Relaxed structures from a DFT study of the aqueous cleavage of the Si-N bond of Si(NH2)2F-NHSiH3 (a cluster model of silicon nitride) by HF; 2 further explicit waters

They can include metastable forms and fragments. Learned potentials proposed many of the starting structures.

The reactants' complex (2 F, 13 H, 3 N, 2 O and 2 Si atoms, singlet), relaxed in B3LYP-D4 in a continuum of water:
22
pbc="F F F"
N 0.395 2.014 0.326
Si -0.751 0.954 -0.314
N -0.026 0.391 -1.875
F -2.114 1.662 -0.806
N -1.15 -0.349 0.661
Si -2.672 -0.94 1.266
F 1.891 -1.222 -1.347
O 1.124 -2.187 0.962
O 3.134 0.722 0.001
H 0.345 2.246 1.318
H 0.701 2.825 -0.215
H 0.365 1.158 -2.44
H -0.707 -0.092 -2.475
H -0.346 -0.963 0.894
H -3.156 -2.114 0.496
H -3.674 0.146 1.169
H -2.504 -1.352 2.68
H 0.792 -0.311 -1.692
H 1.471 -1.871 0.084
H 1.78 -1.891 1.61
H 2.785 -0.038 -0.525
H 2.318 1.213 0.224

The products' complex (2 F, 13 H, 3 N, 2 O and 2 Si atoms, singlet), relaxed in B3LYP-D4 in a continuum of water:
22
pbc="F F F"
N -0.393 1.578 -0.109
Si -1.287 -0.003 -0.787
N -2.331 -1.489 -1.533
F -1.511 0.806 -2.281
N 2.46 1.071 0.796
Si 2.625 -0.332 1.806
F -2.78 0.681 -0.251
O 0.179 -0.676 -1.409
O -1.094 -0.835 0.723
H -0.896 1.989 0.682
H 2.926 1.031 -0.113
H -3.315 -1.454 -1.251
H 0.573 1.374 0.214
H -1.963 -2.393 -1.226
H 2.203 -1.51 1.01
H 1.737 -0.161 2.981
H 4.004 -0.588 2.309
H -0.321 2.309 -0.822
H -2.315 -1.49 -2.557
H 0.631 -1.229 -0.758
H 2.673 1.972 1.227
H -1.805 -0.649 1.35

An intermediate (2 F, 13 H, 3 N, 2 O and 2 Si atoms, singlet), relaxed in B3LYP-D4 in a continuum of water:
22
pbc="F F F"
N -0.92 1.271 1.839
Si -0.449 0.748 0.003
N -0.146 0.412 -1.89
F -1.708 1.707 -0.461
N -0.759 -0.919 0.302
Si -1.246 -1.847 1.686
F 2.921 1.268 -1.313
O 2.383 -1.061 -2.198
O 0.989 1.487 0.223
H -0.299 0.881 2.556
H -0.608 -1.525 -0.505
H -0.969 0.012 -2.351
H -0.819 2.289 1.918
H 0.65 -0.23 -2.068
H -2.581 -1.425 2.189
H -0.294 -1.694 2.817
H -1.3 -3.267 1.272
H -1.885 1.066 2.12
H 0.068 1.282 -2.389
H 2.692 -0.173 -1.838
H 2.512 -1.689 -1.472
H 1.768 1.406 -0.439

An intermediate (2 F, 13 H, 3 N, 2 O and 2 Si atoms, singlet), relaxed in B3LYP-D4 in a continuum of water:
22
pbc="F F F"
N 0.897 1.19 1.848
Si 0.12 0.823 0.083
N -0.716 0.693 -1.692
F -1.396 1.366 0.689
N -0.31 -0.854 0.51
Si -1.751 -1.41 1.239
F 0.487 2.464 -0.311
O 1.642 -1.625 -2.439
O 1.669 0.318 -0.544
H 0.177 1.268 2.572
H 0.395 -1.563 0.323
H -1.721 0.518 -1.622
H 1.525 0.434 2.133
H -0.315 -0.08 -2.232
H -2.981 -1.138 0.44
H -2.014 -0.843 2.594
H -1.655 -2.889 1.401
H 1.438 2.059 1.871
H -0.599 1.544 -2.251
H 1.689 -0.941 -1.722
H 1.217 -2.388 -2.021
H 2.204 1.055 -0.869

An intermediate (2 F, 13 H, 3 N, 2 O and 2 Si atoms, singlet), relaxed in B3LYP-D4 in a continuum of water:
22
pbc="F F F"
N -0.553 1.387 -0.984
Si 0.626 0.738 0.297
N 2.163 1.465 0.312
F -0.024 1.817 1.436
N 0.028 -0.635 1.136
Si -0.932 -0.633 2.576
F -2.291 -0.429 -1.736
O 1.276 -0.46 -1.067
O -0.42 -2.03 -2.083
H -0.076 1.67 -1.848
H -1.059 2.212 -0.646
H 2.989 1.078 -0.132
H -0.551 -2.819 -1.536
H 0.254 -1.559 0.772
H -1.23 -2.053 2.894
H -0.236 -0.035 3.745
H -2.221 0.086 2.408
H 0.613 -1.146 -1.49
H 1.808 -0.086 -1.788
H -1.289 0.662 -1.274
H 2.379 2.217 0.96
H -1.254 -1.447 -1.952

An intermediate (2 F, 13 H, 3 N, 2 O and 2 Si atoms, singlet), relaxed in B3LYP-D4 in a continuum of water:
22
pbc="F F F"
N 1.533 0.031 0.676
Si 0.055 0.056 -0.318
N -0.934 0.734 1.265
F 0.925 -0.484 -1.689
N -0.966 -1.331 -0.369
Si -0.868 -2.644 -1.494
F 1.76 -2.082 1.95
O 0.057 3.923 0.282
O -0.369 1.511 -1.045
H -0.074 3.089 -0.222
H 2.384 0.072 0.112
H -1.93 0.864 1.056
H -0.884 0.104 2.072
H -1.703 -1.43 0.328
H -1.937 -3.607 -1.12
H 0.433 -3.36 -1.444
H -1.099 -2.229 -2.901
H 1.61 0.762 1.387
H -0.592 1.648 1.581
H 1.009 3.955 0.454
H 1.65 -1.183 1.399
H -0.06 1.6 -1.959

An intermediate (2 F, 13 H, 3 N, 2 O and 2 Si atoms, singlet), relaxed in B3LYP-D4 in a continuum of water:
22
pbc="F F F"
N -1.058 0.968 0.798
Si 0.705 0.359 0.347
N 1.42 2.083 0.948
F 2.292 -0.14 0.016
N 0.026 -1.377 -0.117
Si -0.11 -1.802 -1.846
F 0.844 -0.179 1.955
O -2.376 -1.391 0.97
O 0.458 0.986 -1.24
H -1.091 1.453 1.699
H 0.6 -2.073 0.372
H 0.88 2.884 0.604
H -1.724 0.138 0.878
H 1.465 2.165 1.968
H -1.264 -1.085 -2.42
H -0.365 -3.263 -1.903
H 1.143 -1.507 -2.568
H -1.442 1.609 0.098
H 2.376 2.213 0.603
H -0.98 -1.487 0.324
H -3.056 -1.553 0.3
H 1.257 1 -1.783

An intermediate (2 F, 13 H, 3 N, 2 O and 2 Si atoms, singlet), relaxed in B3LYP-D4 in a continuum of water:
22
pbc="F F F"
N 0.449 0.793 1.176
Si 0.113 0.605 -0.588
N 0.178 2.542 -0.938
F -1.577 0.786 -0.297
N -0.152 -1.36 -0.431
Si -1.802 -1.957 -0.043
F -0.263 0.405 -2.261
O 0.951 -1.59 2.39
O 1.801 0.414 -0.91
H 0.778 -0.67 1.997
H 0.176 -1.78 -1.308
H -0.586 3.042 -0.475
H 1.316 1.295 1.369
H 0.111 2.756 -1.937
H -2.716 -1.602 -1.144
H -2.216 -1.404 1.258
H -1.713 -3.434 0.06
H -0.293 1.269 1.689
H 1.053 2.956 -0.603
H 1.906 -1.621 2.544
H 0.496 -1.699 0.295
H 1.99 0.254 -1.844

An intermediate (2 F, 13 H, 3 N, 2 O and 2 Si atoms, singlet), relaxed in B3LYP-D4 in a continuum of water:
22
pbc="F F F"
N 1.215 -1.21 1.011
Si -0.049 -1.266 -0.505
N 1.109 -0.417 -1.481
F -1.14 -1.393 -1.812
N -1.246 -0.486 0.464
Si -2.816 0.023 -0.052
F 0.065 -2.911 -0.408
O 0.749 2.31 -0.828
O 1.437 1.627 1.757
H 1.408 -0.241 1.328
H 0.851 -1.721 1.821
H 0.987 -0.468 -2.491
H 2.102 -0.456 -1.255
H -1.002 -0.206 1.412
H -2.777 0.969 -1.198
H -3.439 0.729 1.099
H -3.707 -1.103 -0.432
H 2.117 -1.642 0.787
H -0.193 2.526 -0.899
H 0.819 1.362 -1.126
H 2.311 2.001 1.948
H 1.201 1.972 0.861
